Relaxed structures: Fm-3m Ir(111) on P-3m1 HfTe2(0001)

9 cells of Ir(111) on 4 of HfTe2(0001), with [01-1] along [11-20]; the film is strained by −2.5% and −2.5% in the plane and +1.4% along its normal. The learned potential PET-MAD placed the film on the substrate, for up to three pairs of terminations. DFT then relaxed up to 6 Å on each side of the interface, with the rest of the substrate held and the rest of the film rigid, and the same atoms of each slab alone.

The interface (Hf8Ir54Te16), relaxed in r2SCAN+rVV10:
78
Lattice="7.9281 0 0 -3.9641 6.8659 0 0 0 38.4" pbc="T T F"
Te 1.979 1.141 7.169
Te 5.943 1.141 7.169
Te -0.003 4.574 7.169
Te 3.961 4.574 7.169
Hf 1.978 3.424 8.923
Hf 5.942 3.424 8.923
Hf -0.004 6.857 8.923
Hf 3.96 6.857 8.923
Te -0.004 2.288 10.67
Te 3.96 2.288 10.67
Te -1.986 5.721 10.67
Te 1.978 5.721 10.67
Te 1.956 1.128 13.935
Te 5.919 1.17 13.937
Te -0.064 4.533 13.951
Te 3.979 4.531 13.959
Hf 1.934 3.458 15.633
Hf -0.006 6.841 15.615
Hf 3.884 6.844 15.62
Hf 5.9 3.419 15.752
Te 0.034 2.229 17.426
Te 3.847 2.225 17.419
Te -2.02 5.797 17.397
Te 1.936 5.718 17.494
Ir 0.62 1.824 19.997
Ir 3.297 1.823 20.006
Ir -2.006 6.367 19.994
Ir 1.96 4.102 20.111
Ir 4.604 4.099 20.15
Ir 0.649 6.383 20.061
Ir 3.277 6.384 20.098
Ir 5.918 1.814 20.154
Ir -0.689 4.102 20.15
Ir 3.275 0.289 22.239
Ir 0.635 0.293 22.258
Ir 5.914 0.289 22.327
Ir -0.69 2.577 22.329
Ir 1.951 2.571 22.267
Ir 4.593 2.577 22.328
Ir -2.013 4.868 22.324
Ir 0.629 4.868 22.326
Ir 3.271 4.868 22.321
Ir 1.942 1.057 24.503
Ir 4.58 1.061 24.536
Ir 7.23 1.058 24.536
Ir 0.621 3.344 24.537
Ir 3.262 3.342 24.541
Ir -0.706 5.638 24.534
Ir 1.942 5.635 24.546
Ir 4.588 5.638 24.538
Ir 5.907 3.346 24.555
Ir 0.628 1.815 26.783
Ir 3.271 1.815 26.783
Ir 5.914 1.815 26.783
Ir -0.693 4.104 26.783
Ir 1.95 4.104 26.783
Ir 4.592 4.104 26.783
Ir -2.015 6.393 26.783
Ir 0.628 6.393 26.783
Ir 3.271 6.393 26.783
Ir 0.631 0.292 29.009
Ir 3.274 0.292 29.009
Ir 5.917 0.292 29.009
Ir -0.69 2.58 29.009
Ir 1.952 2.58 29.009
Ir 4.595 2.58 29.009
Ir -2.012 4.869 29.009
Ir 0.631 4.869 29.009
Ir 3.274 4.869 29.009
Ir 1.952 1.055 31.21
Ir 4.595 1.055 31.21
Ir 7.238 1.055 31.21
Ir 0.631 3.344 31.21
Ir 3.274 3.344 31.21
Ir 5.916 3.344 31.21
Ir -0.69 5.633 31.21
Ir 1.952 5.633 31.21
Ir 4.595 5.633 31.21

The strained slab of Fm-3m Ir(111) alone (Ir54), relaxed in r2SCAN+rVV10:
54
Lattice="7.9281 0 0 -3.9641 6.8659 0 0 0 25.6" pbc="T T F"
Ir 0.619 1.82 7.247
Ir 3.262 1.82 7.247
Ir 5.904 1.82 7.247
Ir -0.702 4.109 7.247
Ir 1.94 4.109 7.247
Ir 4.583 4.109 7.247
Ir -2.024 6.398 7.247
Ir 0.619 6.397 7.247
Ir 3.262 6.398 7.247
Ir 0.615 0.297 9.45
Ir 3.258 0.297 9.45
Ir 5.901 0.297 9.45
Ir -0.706 2.586 9.45
Ir 1.936 2.586 9.45
Ir 4.579 2.586 9.45
Ir -2.028 4.874 9.45
Ir 0.615 4.874 9.45
Ir 3.258 4.874 9.45
Ir 1.918 1.071 11.688
Ir 4.561 1.071 11.688
Ir 7.203 1.071 11.688
Ir 0.596 3.36 11.688
Ir 3.239 3.36 11.688
Ir 5.882 3.36 11.688
Ir -0.725 5.648 11.688
Ir 1.918 5.648 11.688
Ir 4.56 5.648 11.688
Ir 0.619 1.82 13.928
Ir 3.262 1.82 13.928
Ir 5.905 1.82 13.928
Ir -0.702 4.108 13.928
Ir 1.941 4.108 13.928
Ir 4.583 4.108 13.928
Ir -2.023 6.397 13.928
Ir 0.619 6.397 13.928
Ir 3.262 6.397 13.928
Ir 0.622 0.296 16.154
Ir 3.265 0.296 16.154
Ir 5.908 0.296 16.154
Ir -0.699 2.585 16.154
Ir 1.944 2.585 16.154
Ir 4.586 2.585 16.154
Ir -2.02 4.873 16.154
Ir 0.622 4.873 16.154
Ir 3.265 4.873 16.154
Ir 1.944 1.06 18.355
Ir 4.586 1.06 18.355
Ir 7.229 1.06 18.355
Ir 0.622 3.348 18.355
Ir 3.265 3.348 18.355
Ir 5.908 3.348 18.355
Ir -0.699 5.637 18.355
Ir 1.944 5.637 18.355
Ir 4.586 5.637 18.355
